Relaxed structures from a DFT study of a free-standing (001) film of 8 cation layers cut from θ (C2/m) Al2O3; indexed on a 11.8 × 2.9 × 5.6 Å cell, bare

They can include metastable forms, forms that only their symmetry keeps from distorting, and reference structures, such as a clean host or a free molecule. Many lattices were held, and may come from another functional. Learned potentials proposed many of the starting structures, and made any amorphous part.

A film (16 Al and 24 O atoms), relaxed in r2SCAN+rVV10:
40
Lattice="2.9037 0 0 1.4518 5.8857 0 0 0 35.8" pbc="T T F"
O 2.894 1.469 7.014
Al 1.442 1.072 7.723
O 2.894 5.155 8.222
Al 1.442 4.292 8.99
O 1.442 2.367 9.249
O 2.894 4.138 10.348
Al 2.894 2.327 10.611
O 2.894 0.464 10.782
Al 2.894 5.561 11.366
O 1.442 2.435 11.827
O 2.894 5.133 13.053
Al 1.442 2.238 13.551
O 2.894 1.325 13.9
Al 1.442 5.39 14.208
O 1.442 3.554 14.787
O 2.894 5.526 15.557
Al 2.894 3.699 16.163
O 2.894 1.87 16.507
Al 1.442 0.932 16.8
O 1.442 4.017 17.296
O 1.442 0.526 18.504
Al 1.442 3.611 19.001
O 2.894 2.674 19.293
Al 2.894 0.844 19.638
O 1.443 4.903 20.244
O 1.443 0.989 21.013
Al 2.894 5.039 21.592
O 2.895 3.218 21.9
Al 1.443 2.305 22.249
O 1.443 5.296 22.747
O 1.443 2.108 23.973
Al 1.443 4.868 24.434
O 2.894 4.079 25.018
Al 2.894 2.216 25.189
O 2.894 0.405 25.452
O 1.443 2.176 26.551
Al 1.443 0.251 26.811
O 1.443 5.274 27.578
Al 1.443 3.471 28.077
O 2.894 3.073 28.786

A film (16 Al and 24 O atoms), relaxed in r2SCAN+rVV10:
40
Lattice="2.9037 0 0 1.4518 5.8857 0 0 0 35" pbc="T T F"
O 1.451 3.136 7.018
O 2.904 0.36 7.435
Al 1.452 1.485 7.569
Al 1.452 4.471 8.108
O 1.453 1.901 9.269
O 2.904 4.444 9.251
Al 2.905 2.093 10.357
O 2.904 0.32 10.771
Al 2.904 5.274 10.917
O 1.453 2.764 11.462
O 2.905 4.965 12.66
Al 1.453 2.286 13.17
O 2.905 1.321 13.41
Al 1.453 5.356 13.766
O 1.453 3.535 14.444
O 2.905 5.536 15.124
Al 2.905 3.708 15.78
O 2.905 1.868 16.097
Al 1.453 0.928 16.381
O 1.453 4.036 16.914
O 1.454 0.52 18.086
Al 1.454 3.628 18.618
O 2.906 2.688 18.903
Al 2.906 0.848 19.22
O 1.454 4.905 19.876
O 1.454 1.021 20.556
Al 2.906 5.085 21.233
O 2.906 3.235 21.59
Al 1.454 2.27 21.83
O 1.454 5.476 22.34
O 1.454 1.792 23.538
Al 1.454 5.167 24.083
O 2.906 4.235 24.229
Al 2.906 2.463 24.643
O 2.907 0.112 25.749
O 1.454 2.655 25.731
Al 1.455 0.085 26.892
Al 1.455 3.071 27.431
O 2.907 4.196 27.565
O 1.456 1.419 27.982

A film (16 Al and 24 O atoms), relaxed in r2SCAN+rVV10:
40
Lattice="2.9037 0 0 1.4518 5.8857 0 0 0 34.7" pbc="T T F"
O 3.106 3.025 7.003
O 2.4 0.245 7.173
Al 0.916 1.234 7.353
Al 1.577 3.729 7.979
O 1.432 2.063 8.891
O 2.885 4.172 9.283
Al 2.889 2.27 10.117
O 2.9 0.43 10.379
Al 2.899 5.38 10.623
O 1.439 2.686 11.234
O 2.897 5.01 12.351
Al 1.443 2.231 12.923
O 2.895 1.286 13.176
Al 1.445 5.333 13.483
O 1.444 3.521 14.153
O 2.896 5.507 14.85
Al 2.896 3.691 15.503
O 2.896 1.851 15.821
Al 1.444 0.906 16.101
O 1.444 4.013 16.635
O 1.443 0.498 17.804
Al 1.443 3.606 18.339
O 2.895 2.667 18.622
Al 2.895 0.827 18.938
O 1.443 4.885 19.594
O 1.443 1.001 20.273
Al 2.894 5.067 20.951
O 2.894 3.216 21.308
Al 1.442 2.251 21.546
O 1.442 5.46 22.056
O 1.442 1.776 23.254
Al 1.442 5.154 23.799
O 2.893 4.222 23.944
Al 2.893 2.449 24.357
O 1.442 2.642 25.445
O 2.893 0.103 25.462
Al 1.441 0.078 26.605
Al 1.441 3.062 27.143
O 2.893 4.188 27.275
O 1.438 1.411 27.697
